Relaxed structures from a DFT study of interstitial H in amorphous In-Zn oxide (In:Zn = 1:2)

They can include metastable forms and reference structures, such as a clean host or a free molecule. Learned potentials proposed many of the starting structures, and made any amorphous part.

A periodic cell (HIn24O84Zn48, charge +1), relaxed in r2SCAN:
157
Lattice="12.4378 0 0 0 12.4378 0 0 0 12.4378" pbc="T T T"
O 12.381 1.951 0.106
Zn 5.266 7.167 0.11
In 12.392 12.211 0.076
O 2.117 0.206 0.223
In 11.406 8.401 0.211
O 7.133 0.332 0.318
O 10.189 12.126 0.341
In 2.168 2.446 0.37
O 7.603 9.922 0.926
O 4.471 10.699 0.917
Zn 8.563 1.494 0.971
Zn 10.369 5.448 1.108
Zn 6.306 11.334 1.35
O 8.578 4.692 1.456
O 9.845 7.428 1.519
Zn 5.868 3.227 1.612
O 3.804 3.144 1.699
O 1.695 6.035 1.671
Zn 2.902 11.685 1.674
Zn 1.744 8.037 1.78
Zn 11.742 2.445 1.879
O 4.536 7.49 1.943
In 3.735 5.403 2.035
O 12.286 8.478 2.089
Zn 7.358 5.876 2.242
O 12.286 11.942 2.247
Zn 4.036 9.327 2.304
Zn 10.272 12.071 2.328
O 10.067 1.615 2.395
O 7.444 2.383 2.437
O 11.268 4.332 2.358
O 2.185 9.939 2.449
O 1.202 2.56 2.54
O 5.724 4.951 2.543
In 8.557 8.962 2.501
Zn 0.315 10.19 2.981
In 9.177 3.493 3.132
Zn 11.072 7.412 3.187
O 7.247 7.506 3.184
O 6.097 12.037 3.164
O 3.07 0.349 3.324
Zn 1.062 0.644 3.265
In 0.755 4.839 3.269
O 9.192 10.83 3.333
In 3.246 2.561 3.679
Zn 6.499 1.45 3.816
Zn 5.436 7.717 3.796
O 2.823 4.709 3.874
O 4.755 9.555 4.105
O 9.626 8.047 4.249
Zn 4.518 11.658 4.156
O 12.191 6.409 4.336
O 8.103 4.918 4.427
Zn 7.353 11.275 4.426
O 5.24 2.777 4.452
Zn 6.042 4.6 4.5
O 11.923 9.729 4.696
O 2.466 7.661 4.836
Zn 8.211 6.917 4.94
O 9.991 2.765 4.986
O 0.507 0.677 5.082
Zn 9.449 0.957 5.083
O 5.23 6.354 5.133
Zn 0.616 8.144 5.087
O 7.584 0.642 5.219
O 0.395 3.967 5.246
Zn 11.871 2.248 5.339
In 9.838 9.875 5.253
Zn 3.285 5.967 5.351
O 7.66 9.739 5.439
In 3.342 9.401 5.644
O 2.895 2.079 5.784
Zn 12.271 11.423 5.786
O 10.279 11.916 5.894
Zn 2.445 0.157 6.008
O 1.68 10.643 5.968
O 4.231 11.48 6.04
Zn 8.471 3.904 6.086
In 11.833 5.537 6.291
Zn 4.717 2.88 6.38
O 6.422 4.242 6.697
O 7.79 7.14 6.828
In 1.723 3.46 6.889
O 3.472 4.682 6.863
Zn 6.052 6.196 6.903
O 0.051 7.469 6.851
O 10.019 4.863 7.091
Zn 7.321 0.851 7.155
O 12.156 2.334 7.315
O 9.796 9.523 7.382
O 8.466 2.521 7.516
In 7.455 9.4 7.459
O 5.493 1.504 7.574
O 2.798 8.604 7.569
O 12.144 11.52 7.874
O 0.768 5.099 7.977
Zn 11.291 8.44 7.958
O 7.831 11.603 7.978
In 9.954 11.688 8.032
Zn 8.901 6.158 8.146
In 1.614 10.35 8.102
In 4.695 11.976 8.053
O 2.458 12.298 8.078
In 10.409 3.044 8.218
Zn 1.454 7.014 8.154
O 5.441 9.953 8.398
In 0.535 0.9 8.623
In 6.681 3.346 8.619
O 5.296 6.715 8.623
Zn 3.842 5.33 8.689
O 1.914 2.55 8.88
O 10.29 7.145 9.081
O 10.427 1.116 9.205
In 4.061 8.369 9.202
O 0.289 9.105 9.178
O 7.611 8.455 9.404
O 4.756 3.799 9.463
O 7.816 4.991 9.512
Zn 3.638 2.111 9.595
H 7.526 11.537 9.555
Zn 0.919 4.07 9.706
O 2.648 6.651 9.671
Zn 9.487 8.822 9.753
O 7.135 1.763 9.901
O 11.348 3.98 9.916
Zn 6.775 6.69 9.909
O 4.384 0.217 10.044
O 9.965 10.754 9.953
Zn 11.871 10.735 10.084
O 2.792 10.056 10.192
Zn 8.91 1.415 10.291
Zn 6.341 9.727 10.255
Zn 11.145 5.962 10.361
O 0.65 12.299 10.424
O 7.239 11.362 10.514
Zn 2.64 12.027 10.777
Zn 1.224 8.872 10.909
O 5.11 8.521 11.09
In 5.82 1.185 11.387
Zn 11.163 2.852 11.441
Zn 4.658 4.061 11.447
O 0.015 7.013 11.421
O 1.555 4.126 11.522
O 3.884 2.237 11.565
In 8.081 4.393 11.698
O 9.795 5.699 11.732
O 9.587 8.859 11.715
O 9.286 2.578 11.843
In 1.992 6.146 11.819
O 6.991 6.428 11.914
O 12.393 10.115 11.94
In 8.808 10.901 11.881
Zn 3.719 9.614 11.958
O 6.343 3.311 12.155
Zn 8.633 7.31 12.237
O 4.036 5.631 12.312
O 2.385 8.217 12.35

A periodic cell (HIn24O84Zn48, charge +1), relaxed in HSE06:
157
Lattice="12.4378 0 0 0 12.4378 0 0 0 12.4378" pbc="T T T"
O 12.376 1.948 0.083
Zn 5.26 7.163 0.106
In 12.402 12.21 0.076
O 2.115 0.216 0.226
In 11.423 8.392 0.202
O 7.036 0.405 0.336
O 10.214 12.096 0.322
In 2.161 2.451 0.365
O 7.655 9.957 0.938
O 4.476 10.687 0.924
Zn 8.501 1.533 0.959
Zn 10.355 5.452 1.13
Zn 6.314 11.349 1.339
O 8.575 4.682 1.467
O 9.852 7.436 1.523
Zn 5.861 3.241 1.613
O 3.787 3.147 1.695
O 1.692 6.026 1.673
Zn 2.911 11.684 1.667
Zn 11.735 2.462 1.847
Zn 1.741 8.032 1.768
O 4.524 7.488 1.944
In 3.724 5.4 2.028
O 12.284 8.478 2.075
O 12.287 11.945 2.239
O 10.044 1.632 2.333
Zn 7.364 5.853 2.29
Zn 4.037 9.329 2.317
Zn 10.266 12.088 2.308
O 11.275 4.336 2.366
O 2.185 9.934 2.437
O 7.427 2.402 2.466
O 1.194 2.558 2.532
O 5.705 4.96 2.548
In 8.569 8.969 2.508
Zn 0.315 10.189 2.968
In 9.18 3.475 3.132
Zn 11.085 7.438 3.204
O 7.256 7.519 3.179
O 6.102 12.023 3.178
O 3.07 0.352 3.321
Zn 1.06 0.651 3.259
In 0.749 4.843 3.275
O 9.202 10.834 3.341
In 3.238 2.565 3.67
Zn 6.494 1.439 3.829
Zn 5.437 7.708 3.785
O 2.811 4.706 3.859
O 4.744 9.542 4.121
O 9.623 8.067 4.244
Zn 4.517 11.648 4.158
O 12.186 6.4 4.345
O 5.222 2.772 4.447
O 8.108 4.912 4.417
Zn 7.376 11.285 4.432
Zn 6.038 4.59 4.501
O 11.919 9.722 4.687
Zn 8.217 6.928 4.938
O 2.467 7.662 4.864
O 9.997 2.74 4.969
O 0.507 0.664 5.077
O 5.238 6.349 5.13
Zn 0.617 8.139 5.105
Zn 9.42 0.957 5.157
O 7.562 0.643 5.253
Zn 11.886 2.249 5.349
O 0.403 3.969 5.258
Zn 3.296 5.959 5.336
In 9.842 9.88 5.258
O 7.675 9.754 5.464
In 3.337 9.399 5.648
O 2.877 2.086 5.769
Zn 12.268 11.416 5.786
O 10.279 11.909 5.916
Zn 2.435 0.153 5.99
O 1.669 10.618 5.974
O 4.209 11.474 6.042
Zn 8.482 3.906 6.086
In 11.849 5.527 6.301
Zn 4.708 2.862 6.372
O 6.43 4.237 6.7
O 7.804 7.133 6.826
In 1.73 3.463 6.89
O 3.468 4.68 6.859
Zn 6.067 6.2 6.895
O 0.056 7.449 6.859
O 10.042 4.846 7.088
Zn 7.303 0.853 7.199
O 12.154 2.317 7.328
O 9.812 9.519 7.377
O 8.469 2.529 7.527
In 7.473 9.429 7.469
O 5.462 1.487 7.572
O 2.821 8.626 7.579
O 12.152 11.521 7.885
O 0.779 5.088 7.978
Zn 11.303 8.433 7.96
O 7.861 11.606 8.005
In 9.971 11.675 8.045
Zn 8.918 6.149 8.134
In 1.619 10.345 8.092
In 4.666 11.975 8.052
O 2.45 12.285 8.068
In 10.414 3.026 8.219
Zn 1.459 7.013 8.164
O 5.447 9.983 8.408
In 0.557 0.889 8.611
In 6.681 3.377 8.618
O 5.297 6.735 8.61
Zn 3.85 5.347 8.675
O 1.916 2.54 8.863
O 10.302 7.133 9.077
O 10.386 1.112 9.212
In 4.072 8.381 9.203
O 0.311 9.104 9.169
O 7.611 8.473 9.386
O 4.759 3.816 9.457
O 7.81 5.003 9.513
Zn 3.651 2.127 9.572
H 7.582 11.526 9.593
Zn 0.911 4.042 9.708
O 2.659 6.668 9.671
Zn 9.487 8.8 9.742
O 7.077 1.78 9.881
O 11.344 3.958 9.911
Zn 6.774 6.709 9.904
O 9.997 10.719 9.944
O 4.374 0.227 10.039
Zn 11.898 10.735 10.078
Zn 6.348 9.754 10.245
O 2.8 10.064 10.203
Zn 8.847 1.406 10.268
Zn 11.133 5.946 10.371
O 0.648 12.316 10.422
O 7.308 11.356 10.548
Zn 2.637 12.034 10.776
Zn 1.24 8.879 10.907
O 5.121 8.531 11.078
In 5.78 1.228 11.381
Zn 11.119 2.793 11.411
Zn 4.642 4.072 11.44
O 0.015 6.999 11.429
O 1.572 4.13 11.517
O 3.865 2.249 11.552
In 8.068 4.407 11.7
O 9.79 5.676 11.743
O 9.611 8.825 11.706
O 9.241 2.576 11.812
In 1.988 6.142 11.819
O 6.993 6.443 11.906
O 12.401 10.111 11.937
In 8.879 10.847 11.872
Zn 3.727 9.601 11.96
O 6.332 3.346 12.155
O 4.023 5.637 12.318
Zn 8.649 7.29 12.256
O 2.388 8.202 12.342

A periodic cell (In24O84Zn48), relaxed in r2SCAN:
156
Lattice="12.4378 0 0 0 12.4378 0 0 0 12.4378" pbc="T T T"
O 12.36 1.978 0.074
Zn 5.235 7.245 0.057
In 12.367 12.236 0.069
O 2.094 0.229 0.216
In 11.42 8.426 0.204
In 2.169 2.472 0.341
O 10.18 12.119 0.326
O 6.719 0.771 0.699
O 4.466 10.739 0.912
Zn 8.435 1.643 1.007
O 7.63 10.007 1.005
Zn 10.38 5.493 1.095
Zn 6.313 11.423 1.311
O 8.602 4.744 1.448
O 9.861 7.477 1.517
Zn 5.868 3.175 1.558
O 3.785 3.166 1.679
O 1.701 6.071 1.656
Zn 2.901 11.72 1.664
Zn 11.725 2.49 1.843
Zn 1.772 8.073 1.776
O 4.53 7.526 1.919
In 3.743 5.42 1.997
Zn 7.306 5.908 2.14
O 12.307 8.504 2.08
O 12.267 11.976 2.241
O 10.039 1.676 2.349
Zn 4.056 9.373 2.29
Zn 10.232 12.133 2.301
O 11.278 4.381 2.352
O 1.179 2.594 2.527
O 5.715 4.951 2.506
In 8.546 9.005 2.544
O 2.191 9.975 2.458
O 7.46 2.543 2.563
Zn 0.311 10.226 2.967
Zn 1.039 0.686 3.246
In 9.211 3.582 3.16
O 7.249 7.505 3.159
Zn 11.077 7.457 3.183
O 6.092 12.044 3.197
O 3.048 0.385 3.317
In 0.759 4.877 3.266
O 9.209 10.886 3.357
In 3.239 2.596 3.665
Zn 6.479 1.468 3.792
Zn 5.439 7.736 3.772
O 2.821 4.743 3.85
O 4.748 9.564 4.104
Zn 4.501 11.683 4.138
O 9.625 8.076 4.25
O 12.176 6.433 4.337
O 5.222 2.808 4.446
Zn 6.062 4.616 4.447
O 8.113 4.964 4.467
Zn 7.356 11.317 4.454
O 11.913 9.749 4.674
O 2.449 7.683 4.818
Zn 8.2 6.948 4.934
O 10.013 2.793 4.99
O 0.512 0.7 5.078
Zn 9.442 0.991 5.066
O 5.233 6.369 5.106
Zn 0.604 8.173 5.08
O 7.582 0.697 5.208
In 9.837 9.915 5.25
Zn 11.88 2.277 5.347
O 0.4 4.002 5.255
Zn 3.287 5.998 5.327
O 7.652 9.732 5.395
In 3.319 9.425 5.62
O 2.878 2.13 5.777
Zn 12.254 11.447 5.783
O 10.291 11.96 5.885
Zn 2.41 0.198 5.973
O 1.643 10.644 5.958
O 4.178 11.513 6.01
Zn 8.451 3.933 6.1
In 11.823 5.562 6.3
Zn 4.709 2.937 6.366
O 6.393 4.28 6.701
O 7.78 7.186 6.829
O 0.058 7.493 6.849
In 1.721 3.505 6.902
O 3.45 4.747 6.859
Zn 6.044 6.236 6.884
O 10.013 4.887 7.102
Zn 7.295 0.896 7.15
O 12.126 2.358 7.324
In 7.446 9.479 7.437
O 9.803 9.546 7.365
O 5.463 1.545 7.548
O 8.433 2.569 7.527
O 2.815 8.646 7.56
O 7.823 11.617 7.832
Zn 11.289 8.466 7.946
O 12.112 11.539 7.886
O 0.75 5.132 8.001
In 9.906 11.721 8.024
In 4.664 12.038 8.005
O 2.415 12.335 8.029
Zn 8.879 6.187 8.134
In 1.604 10.375 8.088
In 10.376 3.056 8.234
Zn 1.455 7.054 8.161
O 5.428 10.051 8.387
In 0.526 0.921 8.604
In 6.649 3.42 8.631
O 5.302 6.779 8.606
Zn 3.836 5.407 8.684
O 1.892 2.578 8.877
O 10.281 7.168 9.066
O 10.363 1.137 9.228
In 4.098 8.451 9.192
O 0.287 9.126 9.168
O 4.712 3.857 9.438
O 7.578 8.603 9.408
O 7.783 5.085 9.504
Zn 3.625 2.16 9.594
Zn 0.886 4.082 9.721
O 2.653 6.723 9.668
Zn 9.472 8.84 9.724
O 7.052 1.837 9.897
O 11.318 3.985 9.928
Zn 6.768 6.832 9.923
O 9.936 10.772 9.936
O 4.31 0.233 9.993
Zn 11.848 10.764 10.057
Zn 6.388 10.032 10.196
O 2.774 10.1 10.177
Zn 8.787 1.322 10.271
Zn 11.14 5.982 10.347
O 0.621 12.335 10.414
Zn 2.601 12.056 10.772
Zn 1.235 8.913 10.899
O 5.168 8.629 11.04
O 7.079 11.57 10.989
In 5.8 1.041 11.334
Zn 11.074 2.785 11.405
Zn 4.661 4.079 11.433
O 0.015 7.035 11.407
O 3.886 2.25 11.546
O 1.564 4.162 11.514
In 8.078 4.445 11.668
O 9.793 5.735 11.719
O 9.604 8.862 11.691
O 9.205 2.557 11.81
In 1.995 6.186 11.801
O 6.988 6.514 11.93
Zn 3.754 9.66 11.929
O 12.386 10.143 11.915
In 8.822 10.867 11.863
O 6.345 3.454 12.138
O 4.034 5.68 12.278
Zn 8.638 7.347 12.266
O 2.401 8.264 12.337

A periodic cell (HIn24O84Zn48, charge -1), relaxed in r2SCAN:
157
Lattice="12.4378 0 0 0 12.4378 0 0 0 12.4378" pbc="T T T"
O 12.419 1.985 0.008
Zn 4.904 7.296 0.043
In 0.006 12.217 0.03
O 2.112 0.166 0.139
In 2.194 2.315 0.19
In 11.469 8.257 0.261
O 10.337 12.188 0.304
O 6.621 0.784 0.673
O 4.572 10.694 0.897
Zn 8.42 1.587 1.006
Zn 10.266 5.421 1.104
O 7.605 10.062 1.061
O 3.775 2.97 1.481
Zn 5.869 2.954 1.465
O 8.481 4.676 1.469
Zn 6.329 11.498 1.522
Zn 2.856 11.579 1.541
O 1.659 5.901 1.641
O 9.868 7.405 1.565
Zn 11.728 2.497 1.758
Zn 1.798 7.937 1.75
Zn 7.059 5.953 1.866
In 3.702 5.277 1.967
O 4.437 7.409 1.984
O 12.356 8.376 2.137
Zn 4.035 9.294 2.191
O 12.404 11.922 2.166
O 10.049 1.669 2.268
Zn 10.401 12.187 2.335
O 11.2 4.339 2.366
O 5.667 4.765 2.414
O 2.188 9.899 2.363
O 1.169 2.578 2.511
O 7.412 2.403 2.595
In 8.507 8.948 2.583
Zn 0.287 10.155 2.904
O 9.825 10.498 2.996
O 7.213 7.432 3.133
O 2.987 0.323 3.188
In 9.128 3.502 3.154
In 0.725 4.768 3.25
Zn 11.079 7.38 3.236
Zn 1.015 0.687 3.274
O 6.088 12.044 3.367
In 3.221 2.487 3.58
O 2.817 4.621 3.828
Zn 5.391 7.708 3.762
Zn 6.494 1.44 3.966
Zn 4.305 11.56 3.95
O 4.689 9.537 4.074
O 12.296 6.418 4.343
O 9.637 7.984 4.335
O 5.135 2.768 4.446
Zn 6.029 4.55 4.359
O 8.039 4.885 4.481
O 12.129 9.756 4.774
O 0.05 0.641 4.878
Zn 8.192 6.814 4.861
O 9.748 2.68 5.02
O 2.606 7.675 5.012
O 5.23 6.293 5.051
Zn 0.754 8.11 5.137
In 9.932 9.936 5.065
O 0.268 3.915 5.201
Zn 6.681 11.439 5.194
H 10.066 11.876 5.234
Zn 11.626 2.25 5.338
Zn 3.287 5.888 5.311
O 7.725 9.861 5.279
Zn 9.238 0.849 5.457
O 7.32 0.822 5.63
O 2.778 1.997 5.716
Zn 0.21 11.403 5.717
In 3.629 9.334 5.913
O 4.676 11.645 5.894
Zn 8.446 3.946 6.11
O 2.069 10.85 6.11
Zn 2.914 0.196 6.282
In 11.828 5.557 6.288
Zn 4.686 2.903 6.378
O 6.221 4.225 6.735
In 1.595 3.381 6.818
O 3.362 4.596 6.812
O 7.734 7.106 6.791
Zn 5.961 6.166 6.857
O 12.429 7.492 6.859
O 10.033 4.939 7.09
In 7.325 9.201 7.226
O 9.85 9.586 7.192
O 12.034 2.362 7.29
O 9.487 0.856 7.418
O 5.145 9.489 7.568
Zn 7.457 1.093 7.652
O 2.586 8.6 7.69
O 12.201 11.585 7.693
O 5.109 1.529 7.782
O 8.329 3.073 7.799
O 0.773 5.093 7.938
O 7.237 11.384 7.931
Zn 11.29 8.495 7.983
In 10.008 11.492 8.021
In 5.045 11.754 8.009
Zn 8.841 6.118 8.165
Zn 1.345 7.064 8.233
In 10.32 3.013 8.283
In 1.672 10.45 8.252
O 2.909 12.201 8.371
Zn 3.691 5.358 8.598
O 5.229 6.671 8.574
In 0.208 0.971 8.747
O 1.795 2.424 8.779
In 6.557 3.655 8.768
Zn 3.696 2.054 9.082
O 10.233 7.18 9.059
In 4.041 8.34 9.157
O 0.327 9.112 9.248
O 7.52 8.81 9.36
O 4.575 3.856 9.457
O 7.121 1.759 9.639
Zn 0.904 4.018 9.646
O 7.611 5.344 9.654
O 2.586 6.61 9.679
O 10.713 1.407 9.752
Zn 9.401 8.74 9.798
Zn 7.087 10.706 9.802
O 11.369 4.053 9.934
O 10.015 10.628 9.887
Zn 6.588 7.074 10.044
O 2.905 10.13 10.243
Zn 11.874 10.559 10.219
O 5.305 11.539 10.193
O 0.67 12.134 10.33
Zn 8.864 1.155 10.418
Zn 11.048 5.938 10.357
Zn 2.744 12.211 10.593
O 5.203 8.397 10.922
O 3.823 1.48 10.982
O 7.887 12.001 10.964
In 5.929 0.987 11.185
Zn 1.522 9.108 11.15
Zn 11.025 2.669 11.307
O 1.899 3.992 11.327
Zn 4.484 4.027 11.358
O 12.369 6.803 11.511
Zn 4.56 10.187 11.476
In 7.963 4.438 11.732
O 9.669 5.73 11.726
O 9.633 8.798 11.748
O 9.11 2.588 11.837
In 1.935 6.076 11.766
O 6.185 3.307 11.958
O 12.429 10.028 12.041
In 9.032 10.781 12.131
O 3.982 5.578 12.302
O 6.887 6.513 12.285
Zn 8.587 7.323 12.34
O 2.491 8.037 12.367

A periodic cell (HIn24O84Zn48, charge -1), relaxed in HSE06:
157
Lattice="12.4378 0 0 0 12.4378 0 0 0 12.4378" pbc="T T T"
O 12.378 1.994 0.028
Zn 4.904 7.26 0.03
In 0.006 12.228 0.038
O 2.097 0.224 0.157
In 11.467 8.276 0.247
In 2.114 2.357 0.285
O 10.351 12.155 0.309
O 6.651 0.746 0.637
O 4.573 10.694 0.888
Zn 8.403 1.605 0.989
Zn 10.246 5.437 1.137
O 7.627 10.06 1.061
O 3.756 2.983 1.497
Zn 5.858 2.999 1.468
O 8.474 4.675 1.49
Zn 6.331 11.489 1.525
Zn 2.87 11.598 1.522
O 1.653 5.892 1.641
O 9.872 7.427 1.556
Zn 1.79 7.937 1.717
Zn 11.688 2.505 1.774
Zn 7.053 5.966 1.867
In 3.687 5.282 1.962
O 4.42 7.409 1.975
O 12.353 8.383 2.114
Zn 4.035 9.298 2.185
O 12.409 11.924 2.161
O 10.013 1.665 2.267
O 2.193 9.904 2.327
Zn 10.409 12.178 2.334
O 11.195 4.342 2.384
O 5.647 4.792 2.414
O 1.163 2.58 2.49
O 7.383 2.409 2.586
In 8.518 8.948 2.578
Zn 0.307 10.153 2.895
O 9.78 10.518 3.034
O 7.213 7.452 3.132
O 2.993 0.333 3.184
In 9.102 3.486 3.162
In 0.717 4.776 3.249
Zn 11.094 7.409 3.241
Zn 1.023 0.685 3.275
O 6.082 12.032 3.372
In 3.222 2.494 3.591
O 2.804 4.619 3.816
Zn 5.38 7.7 3.753
Zn 6.485 1.43 3.961
Zn 4.303 11.555 3.959
O 4.661 9.523 4.079
Zn 6.033 4.548 4.345
O 12.293 6.414 4.344
O 9.633 7.99 4.321
O 5.13 2.77 4.448
O 8.038 4.875 4.489
O 12.132 9.751 4.76
O 0.017 0.632 4.852
Zn 8.19 6.815 4.852
O 9.75 2.671 5.015
O 5.236 6.283 5.047
O 2.607 7.666 5.058
In 9.925 9.926 5.072
O 0.283 3.917 5.2
Zn 0.752 8.105 5.152
Zn 6.677 11.443 5.211
Zn 11.637 2.257 5.341
Zn 3.298 5.873 5.304
O 7.728 9.864 5.315
H 10.098 11.851 5.304
Zn 9.239 0.847 5.495
O 7.323 0.827 5.62
O 2.753 1.988 5.697
Zn 0.216 11.403 5.709
In 3.617 9.33 5.921
O 4.666 11.629 5.901
Zn 8.461 3.932 6.12
O 2.068 10.841 6.118
Zn 2.929 0.196 6.298
In 11.845 5.545 6.284
Zn 4.705 2.903 6.384
In 1.607 3.374 6.813
O 6.247 4.21 6.764
O 3.374 4.575 6.81
Zn 5.976 6.147 6.849
O 7.732 7.11 6.787
O 12.435 7.466 6.866
O 10.052 4.952 7.082
In 7.279 9.192 7.222
O 9.902 9.582 7.182
O 12.03 2.366 7.295
O 9.453 0.819 7.458
O 5.12 9.464 7.558
Zn 7.437 1.07 7.654
O 2.581 8.607 7.713
O 12.235 11.614 7.696
O 5.092 1.502 7.76
O 8.365 3.081 7.828
O 0.79 5.071 7.917
O 7.166 11.376 7.897
Zn 11.319 8.483 7.995
In 10.071 11.475 7.984
In 5.021 11.736 8.017
Zn 8.857 6.137 8.155
Zn 1.37 7.036 8.21
In 10.345 3.049 8.292
In 1.682 10.456 8.257
O 2.91 12.189 8.368
Zn 3.719 5.335 8.6
O 5.225 6.672 8.556
In 0.206 0.987 8.755
O 1.801 2.418 8.768
In 6.588 3.661 8.786
Zn 3.716 2.051 9.083
O 10.235 7.192 9.072
In 4.033 8.32 9.153
O 7.52 8.814 9.336
O 0.332 9.146 9.25
O 4.606 3.847 9.464
O 7.103 1.759 9.633
Zn 0.914 4.006 9.643
O 10.728 1.444 9.741
O 7.616 5.351 9.663
O 2.588 6.58 9.672
Zn 9.398 8.766 9.781
Zn 7.105 10.723 9.766
O 11.383 4.076 9.933
O 10.033 10.637 9.852
Zn 6.582 7.076 10.018
Zn 11.881 10.582 10.229
O 5.325 11.518 10.19
O 2.903 10.154 10.256
O 0.661 12.168 10.346
Zn 8.867 1.173 10.384
Zn 11.039 5.952 10.38
Zn 2.73 12.241 10.61
O 5.186 8.372 10.905
O 7.924 11.997 10.928
O 3.866 1.461 10.964
Zn 1.523 9.114 11.141
In 5.938 0.961 11.173
Zn 11.011 2.688 11.301
O 1.88 3.978 11.354
Zn 4.466 3.973 11.372
O 12.369 6.809 11.529
Zn 4.566 10.175 11.461
In 7.957 4.453 11.748
O 9.663 5.722 11.745
O 9.636 8.819 11.737
O 9.097 2.605 11.819
In 1.932 6.065 11.76
O 6.197 3.322 11.975
O 12.436 10.037 12.041
In 9.025 10.79 12.127
O 3.968 5.55 12.301
O 6.898 6.523 12.299
Zn 8.602 7.331 12.332
O 2.482 8.015 12.341

A periodic cell (In24O84Zn48), relaxed in r2SCAN:
156
Lattice="12.4378 0 0 0 12.4378 0 0 0 12.4378" pbc="T T T"
O 12.415 1.988 0.044
Zn 8.705 7.143 0.026
O 2.136 0.213 0.126
In 2.261 2.377 0.113
Zn 4.41 7.612 0.074
In 0.056 12.217 0.051
In 11.527 8.251 0.288
O 10.405 12.064 0.331
O 6.519 0.902 0.724
O 4.543 10.741 0.87
Zn 8.337 1.624 1.034
Zn 10.397 5.328 1.075
O 7.676 10.218 1.321
O 8.485 4.75 1.4
O 3.746 3.078 1.508
Zn 5.854 3.137 1.481
O 10.066 7.228 1.52
Zn 6.264 11.591 1.451
O 1.611 5.939 1.649
Zn 2.843 11.655 1.56
Zn 11.73 2.453 1.827
Zn 1.86 7.993 1.86
In 3.664 5.325 1.99
O 4.221 7.526 2.072
O 9.982 1.663 2.244
Zn 7.254 5.962 2.162
O 12.394 8.484 2.192
O 0.01 11.932 2.188
Zn 4.142 9.472 2.314
Zn 10.485 12.172 2.28
O 11.195 4.278 2.416
O 5.659 4.932 2.467
O 2.269 9.987 2.471
O 7.365 2.52 2.596
O 1.127 2.646 2.598
Zn 0.395 10.212 3
In 9.13 3.58 3.094
O 2.875 0.412 3.206
Zn 10.987 7.528 3.226
O 7.155 7.572 3.206
In 8.111 9.463 3.164
In 0.667 4.832 3.289
O 5.835 12.054 3.283
Zn 0.934 0.771 3.352
In 3.142 2.564 3.579
O 9.432 11.264 3.581
Zn 6.32 1.458 3.806
Zn 5.288 7.654 3.8
O 2.766 4.705 3.868
Zn 4.098 11.641 4.046
O 4.764 9.58 4.19
O 9.578 8.308 4.293
O 5.07 2.832 4.442
Zn 6.024 4.598 4.419
O 8.066 5.012 4.408
O 12.147 6.481 4.353
Zn 9.245 0.686 4.566
O 12.21 0.665 4.819
O 12.093 9.86 4.832
O 9.676 2.608 4.873
Zn 8.257 6.926 4.883
O 2.538 7.719 5.015
Zn 6.493 11.427 5.077
O 7.394 0.722 5.224
O 0.201 3.97 5.246
O 5.198 6.316 5.166
Zn 0.669 8.136 5.152
O 7.624 9.9 5.269
In 9.984 10.153 5.349
Zn 3.251 5.943 5.356
Zn 11.497 2.308 5.456
O 2.674 2.062 5.716
Zn 0.229 11.532 5.746
In 3.603 9.345 5.94
O 4.678 11.836 5.931
Zn 8.417 3.796 5.988
O 2.092 10.923 6.083
Zn 4.596 2.988 6.346
In 11.733 5.592 6.306
O 9.748 12.149 6.258
Zn 2.887 0.298 6.372
O 6.403 4.23 6.661
In 1.541 3.472 6.828
O 7.778 7.174 6.81
O 3.375 4.639 6.872
Zn 6.054 6.162 6.932
O 12.385 7.511 6.883
Zn 7.966 0.647 7.044
O 9.915 4.87 7
In 7.333 9.261 7.276
O 11.871 2.477 7.376
O 9.776 9.573 7.376
O 8.413 2.443 7.452
O 5.146 9.589 7.574
O 2.58 8.631 7.691
O 12.302 11.657 7.719
O 5.027 1.736 7.82
O 7.253 11.483 7.923
O 0.702 5.155 7.974
In 5.08 11.959 8.031
Zn 11.258 8.483 8.051
Zn 8.802 6.072 8.154
Zn 1.353 7.086 8.237
In 1.681 10.502 8.247
In 10.148 11.611 8.176
In 10.104 3.182 8.418
O 2.911 12.264 8.381
In 6.656 3.233 8.535
Zn 3.82 5.429 8.641
In 0.149 1.079 8.747
O 5.383 6.765 8.668
O 1.769 2.495 8.752
O 10.176 7.141 9.075
In 4.069 8.421 9.137
Zn 3.669 2.296 9.159
O 0.321 9.157 9.24
O 10.382 1.098 9.305
O 8.234 4.545 9.341
O 7.491 8.96 9.406
O 4.779 3.964 9.468
Zn 0.876 4.063 9.635
O 2.651 6.661 9.669
O 7.12 1.68 9.79
Zn 9.374 8.736 9.834
Zn 7.091 10.862 9.835
O 11.359 3.926 9.974
O 10.015 10.621 9.979
Zn 6.554 7.374 10.213
O 2.856 10.187 10.212
O 5.286 11.685 10.179
Zn 11.089 5.931 10.322
Zn 11.883 10.577 10.275
O 0.594 12.245 10.341
Zn 8.812 1.046 10.503
Zn 2.679 12.3 10.531
O 3.724 1.568 10.981
O 5.104 8.551 10.999
Zn 1.498 9.067 11.07
O 7.851 11.932 11.186
In 5.817 1.141 11.261
O 1.763 4.045 11.339
Zn 4.864 4.464 11.291
O 12.416 6.902 11.384
Zn 4.493 10.376 11.424
Zn 11.011 2.785 11.489
In 8.066 4.388 11.538
O 9.837 5.558 11.713
O 7.109 6.395 11.749
In 1.887 6.078 11.783
O 9.625 8.716 11.796
O 9.155 2.501 11.854
O 6.245 3.382 12.005
O 0.045 10.027 12.054
In 9.052 10.671 12.213
O 3.967 5.706 12.329
O 2.428 8.067 12.395
